Relaxed structures: P63/mmc C(0001) on Cmcm Ca3VN3(010)

8 cells of C(0001) on 1 of Ca3VN3(010), with [11-20] along [001]; the film is strained by +2.7% and −0.1% in the plane and +0.3% along its normal. The learned potential PET-MAD placed the film on the substrate, for up to three pairs of terminations. DFT then relaxed up to 6 Å on each side of the interface, with the rest of the substrate held and the rest of the film rigid, and the same atoms of each slab alone.

The interface (C64Ca30N30V10), relaxed in r2SCAN+rVV10:
134
Lattice="5.0464 0 0 0 8.4955 0 0 0 50.4" pbc="T T F"
Ca 1.262 4.247 6.805
Ca 3.784 1.919 7.09
Ca 3.787 6.57 7.089
N 1.256 1.682 7.176
N 3.778 4.245 7.157
N 1.251 6.802 7.175
V 1.265 8.492 7.824
V 3.788 4.245 8.946
N 1.261 8.493 9.631
Ca 1.263 2.417 9.722
N 3.784 2.587 9.654
N 3.783 5.906 9.65
Ca 1.26 6.073 9.721
Ca 3.786 8.493 9.815
Ca 1.262 0 12.024
Ca 3.785 2.432 12.098
Ca 3.785 6.063 12.098
N 3.785 0 12.216
N 1.262 2.604 12.189
N 1.262 5.891 12.189
V 1.262 4.248 12.94
V 3.785 0 14.029
N 3.785 1.643 14.78
N 1.262 4.248 14.753
N 3.785 6.852 14.78
Ca 1.262 1.815 14.872
Ca 3.785 4.248 14.945
Ca 1.262 6.68 14.872
Ca 1.262 4.248 17.183
N 1.262 1.643 17.348
Ca 3.785 1.815 17.256
Ca 3.785 6.68 17.256
N 1.262 6.852 17.348
N 3.785 4.248 17.375
V 1.262 0 18.099
V 3.785 4.248 19.188
N 1.262 0 19.912
N 3.785 2.604 19.939
N 3.785 5.891 19.939
Ca 1.262 2.432 20.03
Ca 1.262 6.063 20.03
Ca 3.785 0 20.104
Ca 1.262 0 22.341
Ca 3.785 2.432 22.415
Ca 3.785 6.063 22.415
N 3.785 0 22.534
N 1.262 2.604 22.506
N 1.262 5.891 22.506
V 1.262 4.248 23.258
V 3.785 0 24.346
N 3.785 1.643 25.098
N 1.262 4.248 25.071
N 3.785 6.852 25.098
Ca 1.262 1.815 25.189
Ca 1.262 6.68 25.189
Ca 3.785 4.248 25.263
Ca 1.262 4.248 27.485
N 1.261 1.656 27.63
Ca 3.784 1.825 27.602
N 3.784 4.248 27.641
Ca 3.784 6.67 27.602
N 1.261 6.84 27.63
V 1.261 0 28.348
V 3.785 4.248 29.443
N 1.257 -0.001 30.117
N 3.782 2.561 30.077
N 3.782 5.935 30.076
Ca 1.26 2.317 30.308
Ca 1.26 6.178 30.308
Ca 3.783 8.493 30.637
C 2.52 0.678 33.293
C 5.04 0.678 33.294
C 1.257 1.383 33.285
C 3.78 1.386 33.314
C 1.258 2.802 33.294
C 3.781 2.806 33.319
C 2.524 3.506 33.308
C 5.039 3.506 33.307
C 2.523 4.924 33.306
C 5.038 4.924 33.307
C 1.258 5.628 33.295
C 3.781 5.624 33.318
C 1.257 7.047 33.282
C 3.781 7.044 33.308
C 2.521 7.752 33.292
C 5.04 7.752 33.291
C 1.258 1.378 36.614
C 3.782 1.376 36.615
C 2.521 2.08 36.616
C 5.043 2.081 36.616
C 2.521 3.5 36.617
C 5.043 3.501 36.618
C 1.259 4.204 36.618
C 3.782 4.205 36.618
C 1.259 5.624 36.617
C 3.782 5.625 36.618
C 2.52 6.329 36.616
C 5.044 6.328 36.617
C 2.52 7.749 36.614
C 5.044 7.748 36.614
C 1.258 8.453 36.613
C 3.782 8.452 36.615
C 0 0.514 39.997
C 2.523 0.514 39.997
C 0 1.934 39.997
C 2.524 1.934 39.997
C 1.262 2.638 39.997
C 3.785 2.638 39.997
C 1.262 4.058 39.997
C 3.785 4.058 39.997
C 0 4.762 39.997
C 2.523 4.762 39.997
C 0 6.182 39.997
C 2.524 6.182 39.997
C 1.262 6.886 39.997
C 3.785 6.886 39.997
C 1.262 8.306 39.997
C 3.785 8.306 39.997
C 2.502 0.44 43.519
C 5.025 0.44 43.519
C 1.24 1.143 43.518
C 3.764 1.143 43.518
C 1.24 2.563 43.519
C 3.764 2.563 43.519
C 2.502 3.267 43.518
C 5.025 3.267 43.518
C 2.502 4.687 43.519
C 5.025 4.687 43.519
C 1.24 5.391 43.518
C 3.764 5.391 43.518
C 1.24 6.811 43.519
C 3.764 6.811 43.519
C 2.502 7.515 43.518
C 5.025 7.515 43.518

The strained slab of P63/mmc C(0001) alone (C64), relaxed in r2SCAN+rVV10:
64
Lattice="5.0464 0 0 0 8.4955 0 0 0 24" pbc="T T F"
C 2.488 0.686 6.736
C 5.011 0.686 6.736
C 1.226 1.39 6.736
C 3.749 1.39 6.736
C 1.226 2.81 6.736
C 3.749 2.81 6.736
C 2.488 3.514 6.736
C 5.011 3.514 6.736
C 2.488 4.933 6.736
C 5.011 4.933 6.736
C 1.226 5.637 6.736
C 3.749 5.637 6.736
C 1.226 7.057 6.736
C 3.749 7.057 6.736
C 2.488 7.761 6.737
C 5.011 7.762 6.736
C 1.254 1.351 10.253
C 3.777 1.351 10.254
C 2.516 2.054 10.253
C 5.039 2.054 10.254
C 2.516 3.474 10.253
C 5.039 3.474 10.253
C 1.254 4.178 10.253
C 3.777 4.179 10.254
C 1.254 5.598 10.253
C 3.777 5.598 10.253
C 2.516 6.302 10.254
C 5.039 6.302 10.254
C 2.516 7.722 10.253
C 5.039 7.722 10.253
C 1.254 8.426 10.253
C 3.777 8.426 10.254
C 0.012 0.589 13.742
C 2.535 0.589 13.742
C 0.012 2.009 13.743
C 2.535 2.009 13.743
C 1.274 2.712 13.742
C 3.797 2.712 13.742
C 1.274 4.132 13.743
C 3.797 4.132 13.743
C 0.012 4.836 13.742
C 2.535 4.836 13.742
C 0.012 6.256 13.743
C 2.535 6.256 13.743
C 1.274 6.96 13.742
C 3.797 6.96 13.742
C 1.274 8.38 13.743
C 3.797 8.38 13.743
C 2.514 0.514 17.264
C 5.037 0.514 17.264
C 1.252 1.217 17.264
C 3.775 1.217 17.264
C 1.252 2.638 17.264
C 3.775 2.638 17.264
C 2.514 3.341 17.264
C 5.037 3.341 17.264
C 2.514 4.761 17.264
C 5.037 4.761 17.264
C 1.252 5.465 17.264
C 3.775 5.465 17.264
C 1.252 6.885 17.264
C 3.775 6.885 17.264
C 2.514 7.589 17.264
C 5.037 7.589 17.264
